Relaxed crystal structures

Ti3SiN2 (P63/mmc), relaxed in r2SCAN:
{"group": "P6_3/mmc", "cell": {"a": 2.97, "c": 17.755}, "sites": [["Ti", "2a", 0, 0, 0], ["Ti", "4f", "1/3", "2/3", 0.1366], ["Si", "2b", 0, 0, 0.25], ["N", "4f", "1/3", "2/3", 0.569]]}
